Relaxed structures: PbHfO3/CaHfO3 on KTaO3(001)

Each layer is strained to the substrate's lattice, and an alloy is one ordered cell. In a superlattice, the layers' middles were held while the interfaces relaxed.

Bulk PbHfO3, strained in its (001) plane, started from a⁻a⁻c⁺ tilts (PbHfO3), relaxed in r2SCAN:
{"group": "Pnma", "cell": {"a": 5.643, "b": 8.444, "c": 5.643}, "sites": [["Hf", "4a", 0, 0, 0], ["O", "4c", 0.0058, 0.25, 0.0487], ["O", "8d", 0.1982, 0.0221, 0.698], ["Pb", "4c", 0.0147, 0.75, 0.504]]}

Bulk CaHfO3, strained in its (001) plane, started from a⁻a⁻c⁻ tilts (CaHfO3), relaxed in r2SCAN:
{"group": "C2/c", "cell": {"a": 9.832, "b": 5.643, "c": 5.643, "beta": 124.85}, "sites": [["Ca", "4e", 0, 0.2439, 0.75], ["Hf", "4d", 0.25, 0.25, 0.5], ["O", "4e", 0, 0.1645, 0.25], ["O", "8f", 0.2088, 0.4442, 0.7648]]}

A superlattice of the two layers (11 Ca, 24 Hf, 72 O and 13 Pb atoms), relaxed in r2SCAN:
120
Lattice="5.643 0 0 0 5.643 0 0 -0.1564 49.4065" pbc="T T T"
Hf 2.79 2.8 0.011
Hf 0.03 5.622 0.011
O 3.967 1.158 0.357
O 4.497 3.98 0.358
O 0.538 0.194 1.998
Ca 5.605 2.571 1.957
O 2.282 3.016 1.999
Ca 2.858 5.393 1.957
O 3.936 1.111 3.552
O 4.528 3.933 3.552
Hf 5.631 -0.004 3.994
Hf 2.833 2.818 3.994
O 1.135 1.677 4.417
O 1.685 4.499 4.417
Ca 2.756 0.252 5.973
O 3.407 2.608 5.981
Ca 0.065 3.073 5.973
O 5.057 5.43 5.981
O 1.13 1.69 7.539
O 1.692 4.512 7.539
Hf 0 0 7.972
Hf 2.821 2.821 7.972
O 3.951 1.131 8.405
O 4.513 3.953 8.405
O 0.579 0.209 9.965
Ca 5.586 2.568 9.965
O 2.242 3.031 9.965
Ca 2.879 5.39 9.965
O 3.951 1.131 11.526
O 4.513 3.953 11.526
Hf 0 0 11.958
Hf 2.821 2.822 11.958
O 1.13 1.69 12.391
O 1.692 4.512 12.391
Ca 2.764 0.253 13.951
O 3.401 2.612 13.951
Ca 0.057 3.075 13.951
O 5.064 5.434 13.951
O 1.13 1.685 15.497
O 1.687 4.51 15.522
Hf 5.636 0.008 15.942
Hf 2.819 2.817 15.942
O 3.941 1.124 16.374
O 4.509 3.955 16.39
O 0.566 0.231 17.936
O 2.245 3.006 17.933
Ca 2.868 5.37 17.945
Ca 5.574 2.596 17.976
O 3.943 1.159 19.503
O 4.46 4 19.538
Hf 0 0.017 19.912
Hf 2.78 2.797 19.926
O 1.679 4.529 20.211
O 1.026 1.782 20.329
Pb 2.811 0.076 22
O 3.282 2.827 21.977
Ca 5.638 3.052 22.032
O 5.304 5.449 21.988
O 1.1 1.736 23.716
O 1.686 4.503 23.845
Hf 5.634 0.035 24.039
Hf 2.853 2.824 24.022
O 4.559 3.923 24.224
O 3.926 1.101 24.267
O 0.258 -0.011 26.155
Pb 2.784 -0.031 26.185
Pb 0.052 2.829 26.155
O 2.589 2.792 26.151
O 4.549 1.681 28.155
O 3.946 4.492 28.152
Hf 0.017 -0.031 28.265
Hf 2.822 2.781 28.259
O 1.749 1.047 28.388
O 1.102 3.879 28.376
Pb 2.883 -0.057 30.388
O 5.469 -0.047 30.38
O 3.008 2.779 30.38
Pb 5.587 2.776 30.381
O 1.092 1.669 32.402
O 1.73 4.49 32.402
Hf 0 -0.06 32.494
Hf 2.821 2.761 32.494
O 3.913 1.032 32.586
O 4.551 3.854 32.586
O 0.176 -0.072 34.608
Pb 2.766 -0.072 34.608
Pb 0.055 2.749 34.608
O 2.646 2.749 34.608
O 4.551 1.645 36.63
O 3.913 4.466 36.63
Hf 0 -0.084 36.722
Hf 2.821 2.737 36.722
O 1.73 1.008 36.814
O 1.092 3.83 36.814
Pb 2.877 -0.096 38.836
O 5.467 -0.096 38.836
O 2.997 2.725 38.836
Pb 5.588 2.725 38.836
O 1.091 1.626 40.859
O 1.73 4.447 40.859
Hf 0 -0.103 40.951
O 3.914 0.989 41.041
Hf 2.821 2.718 40.951
O 4.55 3.811 41.041
O 0.18 -0.117 43.063
Pb 2.761 -0.106 43.056
Pb 0.06 2.716 43.057
O 2.641 2.704 43.063
O 4.555 1.613 45.055
O 3.908 4.435 45.054
Hf 5.632 -0.122 45.183
Hf 2.832 2.7 45.183
O 1.705 0.996 45.292
O 1.115 3.818 45.292
O 5.388 -0.119 47.29
O 3.075 2.702 47.29
Pb 5.601 2.663 47.261
Pb 2.862 5.486 47.26
O 1.065 1.605 49.173
O 1.756 4.427 49.172
